Relaxed structures: Pca21 HfO2(100) on Fm-3m KBr(100)

4 cells of HfO2(100) on 5 of KBr(100), with [001] along [01-3]; the film is strained by +3.2% and +2.7% in the plane and −1.9% along its normal. The learned potential PET-MAD placed the film on the substrate, for up to three pairs of terminations. DFT then relaxed up to 6 Å on each side of the interface, with the rest of the substrate held and the rest of the film rigid, and the same atoms of each slab alone.

The interface (30 Br, 56 Hf, 30 K and 112 O atoms), relaxed in r2SCAN+rVV10:
228
Lattice="4.6282 9.2563 0 -9.2563 4.6282 0 0 0 50.4" pbc="T T F"
K -2.313 2.314 6.99
Br -4.628 4.626 6.973
Br 0 4.626 6.973
K -6.941 6.942 6.99
K -2.313 6.942 6.99
K 2.315 6.942 6.99
Br -4.628 9.254 6.973
Br 0 9.254 6.973
Br 4.628 9.254 6.973
K -2.313 11.57 6.99
K -9.245 4.636 10.244
K -4.617 4.636 10.244
K 0.012 4.636 10.244
K -4.617 9.264 10.244
K 0.012 9.264 10.244
Br -2.319 2.313 10.255
Br -6.947 6.941 10.255
Br -2.319 6.941 10.255
Br 2.31 6.941 10.255
Br -2.319 11.569 10.255
Br 0 0 13.525
K -2.314 2.314 13.525
Br -4.628 4.628 13.525
Br 0 4.628 13.525
K -6.942 6.942 13.525
K -2.314 6.942 13.525
K 2.314 6.942 13.525
Br -4.628 9.256 13.525
Br 0 9.256 13.525
K -2.314 11.57 13.525
K 0 0 16.797
Br -2.314 2.314 16.797
K -4.628 4.628 16.797
K 0 4.628 16.797
Br -6.942 6.942 16.797
Br -2.314 6.942 16.797
Br 2.314 6.942 16.797
K -4.628 9.256 16.797
K 0 9.256 16.797
Br -2.314 11.57 16.797
K -2.36 6.933 19.969
K -6.899 6.997 19.959
Br -0.024 0.013 20.096
Br -4.665 4.6 20.117
Br -0.02 4.631 20.089
K 2.312 6.921 20.109
Br -4.585 9.348 20.117
Br 0.016 9.251 20.079
K -2.304 11.592 20.106
K -2.346 2.336 20.19
Br -2.28 6.774 23.028
Br -6.875 7.343 23
K -9.018 5.062 23.321
K -0.153 9.08 23.346
K -0.195 4.485 23.547
K -4.786 4.84 23.6
Br -2.316 11.694 23.578
K -4.369 9.255 23.69
Br -2.613 2.041 23.766
Br 2.721 7.626 24.252
O -0.336 0.996 25.867
O -5.098 3.398 25.924
O 1.496 5.386 25.909
O -3.035 8.072 25.913
O -1.686 4.318 25.992
O 0.326 9.008 25.961
O -6.209 6.497 26.069
O -4.179 11.046 26.055
Hf 2.368 9.601 26.329
Hf -2.327 11.857 26.45
Hf -4.581 7.322 26.934
Hf -6.007 10.788 26.874
Hf -3.417 3.742 26.968
Hf -0.075 4.934 26.994
Hf -7.981 6.081 27.011
Hf -1.287 8.494 26.993
O -2.967 1.809 27.46
O -7.65 4.102 27.497
O -0.973 6.607 27.646
O 2.84 8.097 27.628
O -5.632 8.889 27.6
O -3.886 5.637 27.844
O -1.778 10.415 27.761
O 0.687 3.284 27.915
O 1.679 5.716 28.429
O -0.285 1.008 28.484
O -4.865 3.347 28.518
O -2.989 8.008 28.455
O -1.842 4.19 28.669
O -6.531 6.483 28.715
O 0.108 8.789 28.719
O -4.561 11.089 28.716
Hf -2.344 6.205 29.321
Hf -6.957 8.535 29.312
Hf -0.01 10.785 29.331
Hf -4.652 13.081 29.295
Hf -1.023 2.566 29.613
Hf -5.686 4.885 29.634
Hf 1.151 7.299 29.626
Hf -3.48 9.634 29.619
O -2.778 1.488 30.147
O -7.418 3.786 30.145
O -0.478 6.151 30.208
O -5.109 8.471 30.205
O 3.028 7.824 30.539
O 0.769 3.15 30.604
O -3.872 5.455 30.591
O -1.59 10.127 30.559
O 1.908 5.46 30.916
O -2.72 7.761 30.924
O -0.424 0.819 30.95
O -5.059 3.127 30.958
O -1.647 3.76 31.366
O -6.275 6.074 31.366
O 0.668 8.389 31.366
O -3.96 10.703 31.366
Hf 0.086 4.946 31.895
Hf -4.542 7.26 31.895
Hf 2.4 9.574 31.895
Hf -2.228 11.888 31.895
Hf -3.53 3.863 32.218
Hf -8.158 6.177 32.218
Hf -1.216 8.491 32.218
Hf -5.844 10.805 32.218
O -3.436 1.76 32.749
O -8.064 4.074 32.749
O -1.122 6.388 32.749
O -5.75 8.702 32.749
O 0.421 3.32 33.258
O -4.207 5.634 33.258
O 2.735 7.948 33.258
O -1.893 10.262 33.258
O -0.738 1.006 33.418
O -5.366 3.32 33.418
O 1.577 5.634 33.418
O -3.052 7.948 33.418
O -2.278 4.074 33.926
O -6.907 6.388 33.926
O 0.036 8.702 33.926
O -4.593 11.016 33.926
Hf -2.372 6.177 34.456
Hf -7 8.491 34.456
Hf -0.058 10.805 34.456
Hf -4.686 13.119 34.456
Hf -1.071 2.632 34.781
Hf -5.699 4.946 34.781
Hf 1.243 7.26 34.781
Hf -3.385 9.574 34.781
O -2.803 1.446 35.31
O -7.431 3.76 35.31
O -0.488 6.074 35.31
O -5.117 8.389 35.31
O 0.758 3.15 35.819
O -3.87 5.464 35.819
O 3.072 7.778 35.819
O -1.556 10.092 35.819
O -0.398 0.836 35.979
O -5.026 3.15 35.979
O 1.916 5.464 35.979
O -2.712 7.778 35.979
O -1.647 3.76 36.489
O -6.275 6.074 36.489
O 0.668 8.389 36.489
O -3.96 10.703 36.489
Hf 0.086 4.946 37.018
Hf -4.542 7.26 37.018
Hf 2.4 9.574 37.018
Hf -2.228 11.888 37.018
Hf -3.53 3.863 37.341
Hf -8.158 6.177 37.341
Hf -1.216 8.491 37.341
Hf -5.844 10.805 37.341
O -3.436 1.76 37.872
O -8.064 4.074 37.872
O -1.122 6.388 37.872
O -5.75 8.702 37.872
O 0.448 3.307 38.3
O -4.18 5.621 38.3
O 2.762 7.935 38.3
O -1.866 10.249 38.3
O -0.7 1.018 38.703
O -5.328 3.332 38.703
O 1.614 5.646 38.703
O -3.014 7.96 38.703
O -2.203 4.173 39.011
O -6.831 6.487 39.011
O 0.111 8.801 39.011
O -4.517 11.115 39.011
Hf -2.365 6.08 39.675
Hf -6.994 8.395 39.675
Hf -0.051 10.709 39.675
Hf -4.679 13.023 39.675
Hf -1.06 2.702 39.837
Hf -5.689 5.016 39.837
Hf 1.254 7.33 39.837
Hf -3.374 9.644 39.837
O -2.92 2.061 40.492
O -7.548 4.375 40.492
O -0.606 6.689 40.492
O -5.234 9.003 40.492
O 0.484 3.654 40.788
O -4.144 5.968 40.788
O 2.798 8.282 40.788
O -1.83 10.596 40.788
O -0.695 1.532 41.602
O -5.323 3.846 41.602
O -1.967 4.897 41.606
O 1.619 6.16 41.602
O -6.595 7.211 41.606
O -3.009 8.474 41.602
O 0.347 9.525 41.606
O -4.281 11.839 41.606
Hf -0.241 5.676 42.364
Hf -4.87 7.99 42.364
Hf 2.073 10.304 42.364
Hf -2.556 12.618 42.364
Hf 0.914 2.312 42.532
Hf -3.715 4.626 42.532
Hf 3.228 6.94 42.532
Hf -1.4 9.254 42.532
O -3.126 2.752 43.217
O -7.754 5.066 43.217
O -0.812 7.38 43.217
O -5.44 9.694 43.217
O 0.345 3.998 43.407
O -4.283 6.312 43.407
O 2.659 8.627 43.407
O -1.969 10.941 43.407

The strained slab of Pca21 HfO2(100) alone (56 Hf and 112 O atoms), relaxed in r2SCAN+rVV10:
168
Lattice="4.6282 9.2563 0 -9.2563 4.6282 0 0 0 30.72" pbc="T T F"
O -0.59 1.03 6.617
O -5.813 2.991 6.638
O 1.129 5.305 6.637
O -2.904 7.974 6.616
O -2.297 4.118 6.696
O -4.613 11.06 6.696
O -6.323 6.516 6.767
O 0.619 8.831 6.767
Hf -4.129 3.608 7.508
Hf 2.812 5.922 7.508
Hf -4.533 7.3 7.54
Hf 2.409 9.613 7.54
Hf -0.603 4.664 7.563
Hf -8.064 6.084 7.62
Hf -1.122 8.399 7.621
Hf -2.918 11.607 7.563
O -3.384 1.862 8.255
O -8.014 4.162 8.272
O -1.072 6.476 8.272
O -5.699 8.804 8.255
O -4.208 5.498 8.523
O 2.732 7.811 8.523
O 0.435 3.158 8.572
O -1.879 10.102 8.573
O -0.86 0.878 9.155
O -5.292 3.253 9.198
O 1.648 5.566 9.198
O -3.173 7.822 9.155
O -1.819 4.215 9.38
O -6.808 6.399 9.434
O 0.133 8.714 9.434
O -4.134 11.157 9.38
Hf -2.353 6.139 10.024
Hf -6.986 8.433 10.029
Hf -0.044 10.747 10.029
Hf -4.667 13.081 10.024
Hf -1.066 2.582 10.335
Hf -5.732 4.915 10.338
Hf 1.21 7.228 10.337
Hf -3.38 9.524 10.335
O -2.84 1.516 10.896
O -7.453 3.855 10.914
O -0.511 6.169 10.914
O -5.154 8.458 10.896
O 0.736 3.144 11.316
O -3.886 5.449 11.29
O 3.056 7.763 11.289
O -1.578 10.086 11.316
O -0.424 0.831 11.623
O -5.067 3.14 11.647
O 1.876 5.454 11.647
O -2.739 7.773 11.623
O -1.658 3.758 12.071
O -6.286 6.072 12.071
O 0.656 8.386 12.071
O -3.972 10.7 12.071
Hf 0.075 4.943 12.6
Hf -4.553 7.257 12.6
Hf 2.389 9.571 12.6
Hf -2.239 11.885 12.6
Hf -3.541 3.86 12.923
Hf -8.17 6.174 12.923
Hf -1.227 8.488 12.923
Hf -5.856 10.802 12.923
O -3.447 1.757 13.454
O -8.075 4.071 13.454
O -1.133 6.385 13.454
O -5.761 8.7 13.454
O 0.41 3.317 13.963
O -4.219 5.631 13.963
O 2.724 7.945 13.963
O -1.905 10.259 13.963
O -0.749 1.003 14.124
O -5.377 3.317 14.124
O 1.565 5.631 14.124
O -3.063 7.945 14.124
O -2.29 4.071 14.631
O -6.918 6.385 14.631
O 0.024 8.699 14.631
O -4.604 11.014 14.631
Hf -2.383 6.174 15.161
Hf -7.012 8.488 15.161
Hf -0.069 10.802 15.161
Hf -4.698 13.116 15.161
Hf -1.082 2.629 15.486
Hf -5.71 4.943 15.486
Hf 1.232 7.257 15.486
Hf -3.396 9.571 15.486
O -2.814 1.443 16.015
O -7.442 3.758 16.015
O -0.5 6.072 16.015
O -5.128 8.386 16.015
O 0.747 3.147 16.524
O -3.882 5.461 16.524
O 3.061 7.775 16.524
O -1.567 10.089 16.524
O -0.409 0.833 16.685
O -5.038 3.147 16.685
O 1.905 5.461 16.685
O -2.724 7.775 16.685
O -1.658 3.758 17.194
O -6.286 6.072 17.194
O 0.656 8.386 17.194
O -3.972 10.7 17.194
Hf 0.075 4.943 17.723
Hf -4.553 7.257 17.723
Hf 2.389 9.571 17.723
Hf -2.239 11.885 17.723
Hf -3.541 3.86 18.047
Hf -8.17 6.174 18.047
Hf -1.227 8.488 18.047
Hf -5.856 10.802 18.047
O -3.447 1.757 18.578
O -8.075 4.071 18.578
O -1.133 6.385 18.578
O -5.761 8.7 18.578
O 0.437 3.304 19.006
O -4.191 5.618 19.006
O 2.751 7.932 19.006
O -1.877 10.246 19.006
O -0.711 1.015 19.408
O -5.339 3.329 19.408
O 1.603 5.643 19.408
O -3.025 7.957 19.408
O -2.214 4.17 19.716
O -6.842 6.484 19.716
O 0.1 8.798 19.716
O -4.528 11.112 19.716
Hf -2.377 6.078 20.38
Hf -7.005 8.392 20.38
Hf -0.062 10.706 20.38
Hf -4.691 13.02 20.38
Hf -1.072 2.699 20.542
Hf -5.7 5.013 20.542
Hf 1.242 7.327 20.542
Hf -3.386 9.641 20.542
O -2.931 2.058 21.198
O -7.559 4.372 21.198
O -0.617 6.686 21.198
O -5.245 9 21.198
O 0.473 3.651 21.493
O -4.155 5.965 21.493
O 2.787 8.279 21.493
O -1.841 10.593 21.493
O -0.706 1.529 22.307
O -5.334 3.843 22.307
O -1.978 4.894 22.312
O 1.608 6.157 22.307
O -6.606 7.208 22.312
O -3.02 8.471 22.307
O 0.336 9.522 22.312
O -4.292 11.836 22.312
Hf -0.253 5.673 23.069
Hf -4.881 7.987 23.069
Hf 2.061 10.301 23.069
Hf -2.567 12.616 23.069
Hf 0.902 2.309 23.237
Hf -3.726 4.623 23.237
Hf 3.216 6.937 23.237
Hf -1.412 9.251 23.237
O -3.137 2.749 23.923
O -7.765 5.063 23.923
O -0.823 7.377 23.923
O -5.451 9.691 23.923
O 0.334 3.995 24.113
O -4.294 6.309 24.113
O 2.648 8.624 24.113
O -1.98 10.938 24.113
